Relaxed structures: P21/m V2O5(001) on Fm-3m ZrO2(111)

1 cell of V2O5(001) on 2 of ZrO2(111), with [010] along [10-1]; the film is strained by +1.2% and −0.4% in the plane and +0.5% along its normal. The learned potential PET-MAD placed the film on the substrate, for up to three pairs of terminations. DFT then relaxed up to 6 Å on each side of the interface, with the rest of the substrate held and the rest of the film rigid, and the same atoms of each slab alone.

The strained slab of P21/m V2O5(001) alone (30 O and 12 V atoms), relaxed in r2SCAN+rVV10:
42
Lattice="3.5926 0 0 0 6.2226 0 0 0 34.56" pbc="T T F"
O 1.8 3.025 6.789
O 1.8 5.288 8.159
V 1.8 3.435 8.29
O 0.003 3.425 8.876
O 1.799 1.557 9.051
V 1.799 0.021 9.594
O 0.003 5.945 10.038
O 1.799 4.111 10.491
V 0.002 3.801 10.936
O 0.002 2.267 11.484
O 1.799 0.405 11.66
V 0.004 0.391 12.243
O 0.003 4.77 12.361
O 1.801 3.129 13.747
O 0.005 0.743 13.765
O 1.8 5.266 15.186
V 1.801 3.448 15.29
O 0.004 3.397 15.893
O 1.8 1.521 15.973
V 1.799 0.044 16.616
O 0.004 5.991 17.048
O 1.8 4.073 17.491
V 0.006 3.792 17.926
O 1.801 0.439 18.65
O 0.004 2.317 18.571
V 0.006 0.386 19.254
O 0.005 4.79 19.358
O 0.005 0.706 20.796
O 1.801 3.092 20.778
O 1.8 5.229 22.217
V 1.801 3.409 22.31
O 3.592 3.374 22.9
O 1.793 1.52 23.072
V 1.792 6.222 23.636
O 0 5.913 24.052
O 1.794 4.042 24.541
V 3.586 3.744 24.968
O 3.587 2.221 25.524
O 1.801 0.359 25.68
V 0.02 0.33 26.279
O 3.591 4.716 26.4
O 0.029 0.735 27.781
